Relaxed surfaces of InCsO2 (R-3m)

Miller indices refer to the conventional cell with roughly a = 3.4 Å, c = 19.9 Å. A slab's termination, or an adsorbate's site, needn't be the most stable one. Unless it was free, the lattice is the bulk crystal's, which may come from another functional.

A (10-11) slab (10 Cs, 10 In and 20 O atoms), relaxed in r2SCAN with the first 18 atoms held:
40
Lattice="6.8431 0 0 -1.7108 6.7738 0 0 0 31.0375" pbc="T T F"
In 1.711 0.432 12.587
In 5.132 0.432 12.587
O 0 1.654 13.406
O 3.422 1.654 13.406
Cs 1.711 4.035 14.053
Cs 5.132 4.035 14.053
O 0 6.416 14.7
O 3.422 6.416 14.7
In 0 0.864 15.519
In 3.422 0.864 15.519
O 1.711 2.086 16.337
O 5.132 2.086 16.337
Cs 0 4.467 16.984
Cs 3.422 4.467 16.984
O 0 0.075 17.632
O 3.422 0.075 17.632
In 1.711 1.296 18.45
In 5.132 1.296 18.45
Cs 1.715 4.949 6.884
O 0.042 5.909 8.781
O 3.382 5.897 8.791
In 5.133 6.738 9.788
In 3.422 0.035 9.866
O 1.7 1.261 10.519
O 5.143 1.255 10.524
Cs -0.004 3.575 10.691
Cs 3.425 3.595 10.714
O 5.135 5.948 11.773
O 1.709 5.953 11.808
O 3.423 2.549 19.23
O -0.002 2.555 19.265
Cs 1.708 4.907 20.323
Cs 5.137 4.927 20.347
O 1.701 0.473 20.514
O 5.143 0.467 20.519
In 3.421 1.693 21.172
In -0.001 1.764 21.25
O 1.75 2.605 22.246
O 5.091 2.593 22.257
Cs 3.418 3.553 24.153

A (10-11) slab (5 Cs, 5 In and 10 O atoms), relaxed in r2SCAN with the first 8 atoms held:
20
Lattice="3.4216 0 0 -1.7108 6.7738 0 0 0 30.3901" pbc="T T F"
In 1.711 0.432 12.587
O 0 1.654 13.406
Cs 1.711 4.035 14.053
O 0 6.416 14.7
In 0 0.864 15.519
O 1.711 2.086 16.337
Cs 0 4.467 16.984
O 0 0.075 17.632
Cs 1.711 5.337 6.612
O 0 5.962 8.668
In 0 0.071 9.816
O 1.711 1.276 10.484
Cs 0 3.618 10.72
O 1.711 5.965 11.726
In 1.711 1.264 18.379
O 0 2.511 19.173
O 1.711 0.366 20.384
Cs 1.711 4.805 20.618
In 0 1.607 21.133
O 1.711 2.401 22.062

A (10-14) slab (6 Cs, 6 In and 12 O atoms), relaxed in r2SCAN:
24
Lattice="3.4216 0 0 0 7.7793 0 0 0 29.7381" pbc="T T F"
Cs 1.711 2.292 7.858
O 0 5.028 8.276
In 1.711 6.307 8.73
O 0 0.035 8.813
Cs 0 3.75 10.887
O 1.711 6.4 10.856
In 0 0.078 11.103
O 1.711 1.475 11.339
O 0 0.098 13.316
In 1.711 1.52 13.616
Cs 1.711 5.366 13.554
O 0 2.948 13.883
O 1.711 1.567 15.855
In 0 2.995 16.122
Cs 0 6.928 16.185
O 1.711 4.416 16.422
O 0 3.039 18.399
In 1.711 4.437 18.635
Cs 1.711 0.765 18.851
O 0 5.894 18.882
O 1.711 4.48 20.925
In 0 5.987 21.009
O 1.711 7.266 21.462
Cs 0 2.223 21.88

A (10-17) slab (14 Cs, 14 In and 28 O atoms), relaxed in r2SCAN:
56
Lattice="6.8431 0 0 -1.7108 9.6287 0 0 0 30.816" pbc="T T F"
Cs 3.449 0.918 7.422
Cs 0.339 6.832 8.217
O 1.781 2.244 9.014
O 5.12 2.212 9.108
O 5.24 5.008 9.21
O 1.755 4.968 9.265
In 0.038 3.48 9.435
In 3.486 3.676 9.444
Cs 4.65 8.705 9.845
O -0.02 6.988 11.194
O 3.428 6.922 11.314
In 5.172 5.533 11.427
In 1.72 5.583 11.412
O 0.044 4.021 11.478
O 3.474 4.045 11.5
Cs 1.748 1.27 11.918
Cs 5.115 1.454 12.174
O 5.125 9.009 13.233
O 1.715 9.006 13.296
In 0.005 7.586 13.383
In 3.417 7.568 13.419
O 1.689 6.106 13.507
O 5.164 6.105 13.514
Cs 0.018 3.658 14.337
Cs 3.404 3.683 14.35
O 1.72 1.445 15.279
O 5.123 1.449 15.274
In 0.01 0.002 15.398
In 1.701 9.627 15.418
O -0.009 8.184 15.537
O 3.431 8.18 15.542
Cs 5.15 5.946 16.466
Cs 1.693 5.971 16.479
O 0.022 3.523 17.309
O 3.39 3.524 17.302
In 1.706 2.043 17.433
In 5.137 2.061 17.397
O -0.005 0.623 17.52
O 3.429 0.62 17.583
Cs 3.439 8.175 18.642
Cs -0.037 8.359 18.898
O 1.667 5.608 19.338
O 5.08 5.584 19.316
In -0.009 4.046 19.404
In 3.382 4.096 19.389
O 5.125 2.707 19.502
O 1.73 2.641 19.622
Cs 3.904 0.924 20.971
In 5.068 5.953 21.372
In 1.673 6.149 21.381
O 3.314 4.621 21.606
O -0.044 4.66 21.551
O 3.434 7.417 21.708
O -0.07 7.384 21.802
Cs 1.371 2.796 22.599
Cs 5.105 8.711 23.394

A (0001) slab (4 Cs, 4 In and 8 O atoms), relaxed in r2SCAN:
16
Lattice="3.4216 0 0 0 5.9263 0 0 0 29.7827" pbc="T T F"
Cs 0 0.096 8.501
O 1.711 4.973 10.428
O 0 1.949 10.484
In 0 3.927 11.488
In 1.711 1.013 11.586
O 1.711 2.988 12.622
O 0 5.911 12.632
Cs 0 1.979 14.932
Cs 1.711 4.935 14.851
O 1.711 1.003 17.151
O 0 3.926 17.16
In 0 5.901 18.197
In 1.711 2.987 18.295
O 1.711 4.965 19.298
O 0 1.941 19.355
Cs 1.711 0.891 21.282
